Relaxed crystal structures

FeCo6Ni3 (P4/mmm), relaxed in r2SCAN:
{"group": "P4/mmm", "cell": {"a": 2.469, "c": 17.727}, "sites": [["Fe", "1a", 0, 0, 0], ["Co", "2h", 0.5, 0.5, 0.1065], ["Co", "2g", 0, 0, 0.2042], ["Co", "2h", 0.5, 0.5, 0.303], ["Ni", "2g", 0, 0, 0.4016], ["Ni", "1d", 0.5, 0.5, 0.5]]}

Mn3FeNi6 (C2/m), relaxed in r2SCAN:
{"group": "C2/m", "cell": {"a": 7.828, "b": 3.643, "c": 8.131, "beta": 86.56}, "sites": [["Mn", "2a", 0, 0, 0], ["Ni", "4i", 0.2953, 0, 0.0988], ["Ni", "4i", 0.5936, 0, 0.2024], ["Mn", "4i", 0.8851, 0, 0.294], ["Ni", "4i", 0.1911, 0, 0.4015], ["Fe", "2d", 0.5, 0, 0.5]]}

Mn3FeNi6 (P4/mmm), relaxed in r2SCAN:
{"group": "P4/mmm", "cell": {"a": 2.886, "c": 14.142}, "sites": [["Fe", "1a", 0, 0, 0], ["Ni", "2h", 0.5, 0.5, 0.0913], ["Ni", "2g", 0, 0, 0.1912], ["Mn", "2h", 0.5, 0.5, 0.2899], ["Ni", "2g", 0, 0, 0.3957], ["Mn", "1d", 0.5, 0.5, 0.5]]}

Mn3FeNi6 (Cm), relaxed in r2SCAN:
{"group": "Cm", "cell": {"a": 7.897, "b": 3.611, "c": 8.023, "beta": 91.45}, "sites": [["Mn", "2a", 0, 0, 0], ["Mn", "2a", 0.1818, 0, 0.6154], ["Mn", "2a", 0.393, 0, 0.2059], ["Fe", "2a", 0.7892, 0, 0.4106], ["Ni", "2a", 0.0925, 0, 0.3111], ["Ni", "2a", 0.2941, 0, 0.9062], ["Ni", "2a", 0.4834, 0, 0.5072], ["Ni", "2a", 0.5912, 0, 0.8072], ["Ni", "2a", 0.6965, 0, 0.1097], ["Ni", "2a", 0.8878, 0, 0.7055]]}

Mn3FeNi6 (Cm), relaxed in r2SCAN:
{"group": "Cm", "cell": {"a": 7.644, "b": 3.767, "c": 8.187, "beta": 95.86}, "sites": [["Mn", "2a", 0, 0, 0], ["Mn", "2a", 0.1693, 0, 0.6229], ["Mn", "2a", 0.3886, 0, 0.2098], ["Fe", "2a", 0.7772, 0, 0.4141], ["Ni", "2a", 0.0845, 0, 0.3159], ["Ni", "2a", 0.2954, 0, 0.9105], ["Ni", "2a", 0.472, 0, 0.5121], ["Ni", "2a", 0.5846, 0, 0.8117], ["Ni", "2a", 0.6953, 0, 0.1122], ["Ni", "2a", 0.8728, 0, 0.7075]]}

Mn3FePd6 (Cm), relaxed in r2SCAN:
{"group": "Cm", "cell": {"a": 8.387, "b": 3.993, "c": 8.776, "beta": 94.18}, "sites": [["Mn", "2a", 0, 0, 0], ["Mn", "2a", 0.1833, 0, 0.6183], ["Mn", "2a", 0.3967, 0, 0.2074], ["Fe", "2a", 0.788, 0, 0.4095], ["Pd", "2a", 0.0955, 0, 0.3134], ["Pd", "2a", 0.2981, 0, 0.916], ["Pd", "2a", 0.4809, 0, 0.5002], ["Pd", "2a", 0.5911, 0, 0.8091], ["Pd", "2a", 0.7008, 0, 0.1178], ["Pd", "2a", 0.8838, 0, 0.6973]]}

Mn3FeRh6 (Cm), relaxed in r2SCAN:
{"group": "Cm", "cell": {"a": 8.176, "b": 3.934, "c": 8.613, "beta": 95.63}, "sites": [["Mn", "2a", 0, 0, 0], ["Mn", "2a", 0.1691, 0, 0.6103], ["Mn", "2a", 0.4058, 0, 0.1969], ["Fe", "2a", 0.7843, 0, 0.4026], ["Rh", "2a", 0.1023, 0, 0.3065], ["Rh", "2a", 0.2923, 0, 0.9016], ["Rh", "2a", 0.4665, 0, 0.4969], ["Rh", "2a", 0.5831, 0, 0.8028], ["Rh", "2a", 0.7056, 0, 0.1048], ["Rh", "2a", 0.8756, 0, 0.7025]]}

FeCo6Pt3 (C2/m), relaxed in r2SCAN:
{"group": "C2/m", "cell": {"a": 8.325, "b": 3.624, "c": 8.257, "beta": 89.82}, "sites": [["Pt", "2a", 0, 0, 0], ["Co", "4i", 0.2934, 0, 0.097], ["Co", "4i", 0.61, 0, 0.2006], ["Pt", "4i", 0.8999, 0, 0.3054], ["Co", "4i", 0.2007, 0, 0.3974], ["Fe", "2d", 0.5, 0, 0.5]]}

Mn3FePt6 (Cm), relaxed in r2SCAN:
{"group": "Cm", "cell": {"a": 8.517, "b": 3.95, "c": 8.756, "beta": 92.62}, "sites": [["Mn", "2a", 0, 0, 0], ["Mn", "2a", 0.1886, 0, 0.6101], ["Mn", "2a", 0.3981, 0, 0.2051], ["Fe", "2a", 0.7914, 0, 0.4039], ["Pt", "2a", 0.0969, 0, 0.3081], ["Pt", "2a", 0.2989, 0, 0.9108], ["Pt", "2a", 0.4867, 0, 0.4983], ["Pt", "2a", 0.5939, 0, 0.8056], ["Pt", "2a", 0.7018, 0, 0.1122], ["Pt", "2a", 0.8881, 0, 0.696]]}

Mn3FeNi6 (Pm), relaxed in r2SCAN:
{"group": "Pm", "cell": {"a": 5.907, "b": 3.332, "c": 5.921, "beta": 90.06}, "sites": [["Ni", "1a", 0, 0, 0], ["Mn", "1a", 0.3909, 0, 0.1982], ["Mn", "1a", 0.8064, 0, 0.3912], ["Mn", "1a", 0.2004, 0, 0.6155], ["Fe", "1a", 0.6165, 0, 0.8082], ["Ni", "1b", 0.5052, 0.5, 0.5081], ["Ni", "1b", 0.8988, 0.5, 0.7084], ["Ni", "1b", 0.3037, 0.5, 0.9032], ["Ni", "1b", 0.7037, 0.5, 0.0941], ["Ni", "1b", 0.1002, 0.5, 0.2984]]}
